Relaxed point defects in Tb5Ag2Sb (Fmmm)

Each is one defect in a periodic cell, named by the atoms that it adds and removes. Nearby atoms may have rearranged, and its site needn't be the most stable one. Unless it was free, the lattice is the bulk crystal's, which may come from another functional.

One Sb vacancy (Ag12Sb5Tb30, net moment 7.2 μB), relaxed in r2SCAN+rVV10:
47
Lattice="-8.5769 8.0848 0 0 -8.0848 9.1216 17.1538 -16.1696 18.2432" pbc="T T T"
Ag -0.018 -2.567 3.043
Tb -3.119 1.704 3.009
Tb -0.034 0 4.595
Tb -5.466 1.733 5.988
Tb -1.712 -3.021 6.098
Tb 1.672 -3.033 6.097
Sb -2.848 0 6.115
Ag 4.272 -4.061 7.605
Tb -0.033 0 7.579
Tb 5.358 -6.386 9.122
Tb 1.72 -5.082 9.122
Tb -1.686 -5.045 9.122
Ag -0.002 -2.575 9.122
Tb -3.218 -1.699 9.122
Tb 0.068 -8.085 10.62
Ag 4.272 -4.061 10.638
Ag -4.305 -4.024 10.638
Tb 8.544 -8.085 10.665
Sb 5.729 -8.085 12.128
Tb -1.712 -3.021 12.145
Tb 1.672 -3.033 12.147
Ag -0.018 -5.518 12.165
Tb 3.111 -9.817 12.255
Tb 3.111 -6.352 12.255
Tb 8.543 -8.085 13.648
Ag 4.3 -12.127 13.682
Tb 6.865 -13.149 15.219
Tb 10.249 -13.137 15.218
Ag 8.559 -10.652 15.2
Tb 5.458 -9.789 15.234
Sb 2.792 -8.085 15.221
Tb 5.458 -6.381 15.234
Sb 14.38 -16.17 18.243
Tb 11.685 -14.46 18.243
Ag 8.575 -13.595 18.243
Tb 6.89 -11.124 18.243
Tb 10.297 -11.088 18.243
Tb 3.108 -9.794 18.243
Tb 14.034 -17.873 21.252
Sb 11.369 -16.17 21.266
Tb 6.865 -13.149 21.267
Tb 10.249 -13.137 21.268
Ag 12.877 -20.212 22.804
Tb 11.687 -17.902 24.232
Ag 8.559 -13.603 24.322
Ag 12.849 -20.193 25.848
Tb 8.645 -16.17 25.867
